Relaxed structures from a DFT study of MoO(OH)I2 adsorbed on Mo(110)

They can include metastable forms and reference structures, such as a clean host or a free molecule. Learned potentials proposed many of the starting structures, and made any amorphous part.

A slab (HI2Mo65O2), relaxed in rev-vdW-DF2 with the first 32 atoms held:
70
Lattice="10.9074 0 0 -3.6358 10.2836 0 0 0 22.5" pbc="T T F"
Mo 0 0 6
Mo 2.727 0 6
Mo 5.454 0 6
Mo 8.181 0 6
Mo -0.909 2.571 6
Mo 1.818 2.571 6
Mo 4.545 2.571 6
Mo 7.272 2.571 6
Mo -1.818 5.142 6
Mo 0.909 5.142 6
Mo 3.636 5.142 6
Mo 6.363 5.142 6
Mo -2.727 7.713 6
Mo 0 7.713 6
Mo 2.727 7.713 6
Mo 5.454 7.713 6
Mo 0.909 1.285 8.226
Mo 3.636 1.285 8.226
Mo 6.363 1.285 8.226
Mo 9.089 1.285 8.226
Mo 0 3.856 8.226
Mo 2.727 3.856 8.226
Mo 5.454 3.856 8.226
Mo 8.181 3.856 8.226
Mo -0.909 6.427 8.226
Mo 1.818 6.427 8.226
Mo 4.545 6.427 8.226
Mo 7.272 6.427 8.226
Mo -1.818 8.998 8.226
Mo 0.909 8.998 8.226
Mo 3.636 8.998 8.226
Mo 6.363 8.998 8.226
Mo 2.736 0.006 10.445
Mo 4.554 2.595 10.443
Mo 8.158 7.677 10.423
Mo 4.537 10.27 10.438
Mo 5.434 0.004 10.49
Mo 1.846 2.584 10.476
Mo 7.285 2.558 10.467
Mo 9.993 2.571 10.451
Mo -1.812 5.134 10.475
Mo 0.921 5.143 10.466
Mo 6.366 5.128 10.461
Mo 3.633 5.164 10.467
Mo -0.004 7.71 10.472
Mo 2.709 7.72 10.467
Mo 5.445 7.706 10.477
Mo 7.258 10.271 10.451
Mo 0.903 1.27 12.564
Mo 6.434 1.312 12.594
Mo 9.07 1.303 12.636
Mo 5.485 3.891 12.56
Mo 8.172 3.901 12.622
Mo -0.846 6.384 12.611
Mo 1.808 6.438 12.623
Mo 4.524 6.426 12.595
Mo 7.319 6.431 12.63
Mo -1.839 8.965 12.582
Mo 3.619 8.999 12.608
Mo 6.276 8.996 12.609
Mo 3.724 1.354 12.687
Mo -0.026 3.847 12.65
Mo 2.706 3.832 12.676
Mo 0.946 9.014 12.765
O 4.251 0.05 14.298
Mo 2.268 0.175 14.522
O 2.993 2.354 14.462
I -0.3 1.979 15.01
H 3.772 2.508 15.039
I 7.654 8.203 15.016

A slab (HI2Mo65O2), relaxed in rev-vdW-DF2 with the first 32 atoms held:
70
Lattice="10.9074 0 0 -3.6358 10.2836 0 0 0 22.5" pbc="T T F"
Mo 0 0 6
Mo 2.727 0 6
Mo 5.454 0 6
Mo 8.181 0 6
Mo -0.909 2.571 6
Mo 1.818 2.571 6
Mo 4.545 2.571 6
Mo 7.272 2.571 6
Mo -1.818 5.142 6
Mo 0.909 5.142 6
Mo 3.636 5.142 6
Mo 6.363 5.142 6
Mo -2.727 7.713 6
Mo 0 7.713 6
Mo 2.727 7.713 6
Mo 5.454 7.713 6
Mo 0.909 1.285 8.226
Mo 3.636 1.285 8.226
Mo 6.363 1.285 8.226
Mo 9.089 1.285 8.226
Mo 0 3.856 8.226
Mo 2.727 3.856 8.226
Mo 5.454 3.856 8.226
Mo 8.181 3.856 8.226
Mo -0.909 6.427 8.226
Mo 1.818 6.427 8.226
Mo 4.545 6.427 8.226
Mo 7.272 6.427 8.226
Mo -1.818 8.998 8.226
Mo 0.909 8.998 8.226
Mo 3.636 8.998 8.226
Mo 6.363 8.998 8.226
Mo 7.295 2.613 10.431
Mo 6.383 5.156 10.443
Mo -0.922 10.251 10.442
Mo -0.904 2.574 10.47
Mo 1.812 2.577 10.46
Mo 4.571 2.576 10.467
Mo 0.912 5.141 10.46
Mo 3.653 5.129 10.475
Mo -1.807 5.164 10.463
Mo -0.006 7.696 10.458
Mo 2.723 7.724 10.491
Mo 5.45 7.717 10.457
Mo 8.174 7.698 10.463
Mo 1.792 10.267 10.467
Mo 4.553 10.282 10.462
Mo 7.269 10.278 10.467
Mo 3.522 1.32 12.615
Mo 6.453 1.311 12.552
Mo 0.042 3.844 12.603
Mo 8.111 3.887 12.614
Mo -0.883 6.448 12.608
Mo 1.823 6.384 12.576
Mo 4.554 6.393 12.611
Mo 7.246 6.392 12.603
Mo -1.75 8.972 12.616
Mo 6.294 8.991 12.61
Mo 9.18 1.232 12.67
Mo 0.824 1.31 12.674
Mo 2.656 3.881 12.671
Mo 5.392 3.868 12.717
Mo 3.7 8.908 12.695
Mo 0.935 9.103 12.735
O 4.095 2.881 13.968
Mo 5.096 0.827 14.434
O 2.342 9.145 14.47
I 1.989 0.269 15.04
I 7.903 2.215 14.989
H 2.268 8.43 15.13

A slab (HI2Mo65O2), relaxed in rev-vdW-DF2 with the first 32 atoms held:
70
Lattice="10.9074 0 0 -3.6358 10.2836 0 0 0 22.5" pbc="T T F"
Mo 0 0 6
Mo 2.727 0 6
Mo 5.454 0 6
Mo 8.181 0 6
Mo -0.909 2.571 6
Mo 1.818 2.571 6
Mo 4.545 2.571 6
Mo 7.272 2.571 6
Mo -1.818 5.142 6
Mo 0.909 5.142 6
Mo 3.636 5.142 6
Mo 6.363 5.142 6
Mo -2.727 7.713 6
Mo 0 7.713 6
Mo 2.727 7.713 6
Mo 5.454 7.713 6
Mo 0.909 1.285 8.226
Mo 3.636 1.285 8.226
Mo 6.363 1.285 8.226
Mo 9.089 1.285 8.226
Mo 0 3.856 8.226
Mo 2.727 3.856 8.226
Mo 5.454 3.856 8.226
Mo 8.181 3.856 8.226
Mo -0.909 6.427 8.226
Mo 1.818 6.427 8.226
Mo 4.545 6.427 8.226
Mo 7.272 6.427 8.226
Mo -1.818 8.998 8.226
Mo 0.909 8.998 8.226
Mo 3.636 8.998 8.226
Mo 6.363 8.998 8.226
Mo 9.08 5.15 10.445
Mo 7.244 10.25 10.426
Mo 2.731 0.001 10.469
Mo 5.452 0.003 10.456
Mo 1.823 2.595 10.473
Mo 4.545 2.565 10.462
Mo 7.282 2.563 10.452
Mo 9.998 2.562 10.457
Mo 6.37 5.137 10.462
Mo 0.926 5.154 10.489
Mo 3.638 5.159 10.47
Mo 0.002 7.719 10.474
Mo 2.716 7.723 10.463
Mo 5.439 7.705 10.473
Mo 8.175 7.711 10.457
Mo 4.537 10.265 10.451
Mo 0.9 1.251 12.58
Mo 6.365 1.301 12.591
Mo 9.05 1.313 12.616
Mo 5.494 3.872 12.566
Mo 4.517 6.427 12.59
Mo 7.27 6.427 12.607
Mo -1.001 6.517 12.598
Mo 0.913 8.985 12.617
Mo 3.612 8.984 12.607
Mo 6.348 9.024 12.612
Mo 3.752 1.269 12.678
Mo 2.781 3.808 12.7
Mo 8.173 3.922 12.661
Mo -0.081 3.966 12.665
Mo 1.79 6.371 12.709
Mo -1.78 8.991 12.667
O 1.42 4.654 14.03
O 3.245 2.488 14.466
Mo 1.125 2.57 14.549
H 3.905 2.765 15.128
I 9.258 2.835 15.1
I -2.846 9.976 15.115

A slab (HI2Mo65O2), relaxed in rev-vdW-DF2 with the first 32 atoms held:
70
Lattice="10.9074 0 0 -3.6358 10.2836 0 0 0 22.5" pbc="T T F"
Mo 0 0 6
Mo 2.727 0 6
Mo 5.454 0 6
Mo 8.181 0 6
Mo -0.909 2.571 6
Mo 1.818 2.571 6
Mo 4.545 2.571 6
Mo 7.272 2.571 6
Mo -1.818 5.142 6
Mo 0.909 5.142 6
Mo 3.636 5.142 6
Mo 6.363 5.142 6
Mo -2.727 7.713 6
Mo 0 7.713 6
Mo 2.727 7.713 6
Mo 5.454 7.713 6
Mo 0.909 1.285 8.226
Mo 3.636 1.285 8.226
Mo 6.363 1.285 8.226
Mo 9.089 1.285 8.226
Mo 0 3.856 8.226
Mo 2.727 3.856 8.226
Mo 5.454 3.856 8.226
Mo 8.181 3.856 8.226
Mo -0.909 6.427 8.226
Mo 1.818 6.427 8.226
Mo 4.545 6.427 8.226
Mo 7.272 6.427 8.226
Mo -1.818 8.998 8.226
Mo 0.909 8.998 8.226
Mo 3.636 8.998 8.226
Mo 6.363 8.998 8.226
Mo 2.717 0.006 10.44
Mo -0.023 7.688 10.441
Mo 8.172 7.697 10.436
Mo -3.624 10.282 10.444
Mo 5.486 0.016 10.482
Mo 8.186 0.026 10.46
Mo -0.902 2.568 10.482
Mo 1.829 2.567 10.458
Mo 4.56 2.58 10.46
Mo 7.266 2.589 10.473
Mo 0.903 5.122 10.463
Mo 3.638 5.141 10.473
Mo 6.351 5.146 10.458
Mo 9.078 5.137 10.473
Mo 2.722 7.72 10.461
Mo 5.444 7.708 10.473
Mo 0.882 1.317 12.612
Mo 3.594 1.317 12.625
Mo 9.116 1.298 12.578
Mo 2.754 3.839 12.615
Mo 8.142 3.839 12.591
Mo 0.024 3.856 12.598
Mo 5.451 3.856 12.621
Mo -0.976 6.425 12.623
Mo 1.871 6.41 12.624
Mo 7.262 6.427 12.615
Mo -1.87 9.036 12.623
Mo 0.823 8.959 12.577
Mo 6.425 9.023 12.565
Mo 6.314 1.209 12.737
Mo 4.632 6.402 12.703
Mo 3.72 8.975 12.713
O 3.091 10.167 14.306
O 4.029 7.595 14.473
Mo 2.035 8.437 14.59
I -0.402 9.945 15.007
I 0.508 5.997 15.105
H 4.739 7.907 15.072

A slab (HI2Mo65O2), relaxed in rev-vdW-DF2 with the first 32 atoms held:
70
Lattice="10.9074 0 0 -3.6358 10.2836 0 0 0 22.5" pbc="T T F"
Mo 0 0 6
Mo 2.727 0 6
Mo 5.454 0 6
Mo 8.181 0 6
Mo -0.909 2.571 6
Mo 1.818 2.571 6
Mo 4.545 2.571 6
Mo 7.272 2.571 6
Mo -1.818 5.142 6
Mo 0.909 5.142 6
Mo 3.636 5.142 6
Mo 6.363 5.142 6
Mo -2.727 7.713 6
Mo 0 7.713 6
Mo 2.727 7.713 6
Mo 5.454 7.713 6
Mo 0.909 1.285 8.226
Mo 3.636 1.285 8.226
Mo 6.363 1.285 8.226
Mo 9.089 1.285 8.226
Mo 0 3.856 8.226
Mo 2.727 3.856 8.226
Mo 5.454 3.856 8.226
Mo 8.181 3.856 8.226
Mo -0.909 6.427 8.226
Mo 1.818 6.427 8.226
Mo 4.545 6.427 8.226
Mo 7.272 6.427 8.226
Mo -1.818 8.998 8.226
Mo 0.909 8.998 8.226
Mo 3.636 8.998 8.226
Mo 6.363 8.998 8.226
Mo 0.02 0.011 10.437
Mo 8.198 0.03 10.437
Mo 1.821 2.553 10.449
Mo 7.257 2.589 10.446
Mo 0.899 5.111 10.439
Mo 5.457 7.71 10.448
Mo 5.478 0.009 10.488
Mo 4.543 2.575 10.479
Mo 9.992 2.58 10.477
Mo 3.615 5.131 10.457
Mo 6.356 5.149 10.465
Mo 9.075 5.152 10.467
Mo 0.013 7.709 10.469
Mo 2.717 7.731 10.474
Mo 8.17 7.716 10.466
Mo -0.888 10.267 10.478
Mo 0.895 1.271 12.599
Mo 3.547 1.337 12.597
Mo 9.077 1.319 12.56
Mo 5.465 3.816 12.6
Mo 8.128 3.833 12.621
Mo -0.015 3.861 12.575
Mo -0.961 6.418 12.585
Mo 1.775 6.387 12.64
Mo 4.539 6.422 12.596
Mo 7.285 6.391 12.638
Mo -1.827 8.991 12.604
Mo 3.727 9.019 12.614
Mo 6.366 9 12.617
Mo 6.317 1.271 12.703
Mo 2.737 3.839 12.686
Mo 0.82 8.996 12.817
O 2.443 9.927 13.981
Mo 2.537 7.857 14.559
I 5.38 7.738 15.025
O 0.626 8.505 14.964
H -0.067 7.838 15.142
I 2.169 5.08 15.242
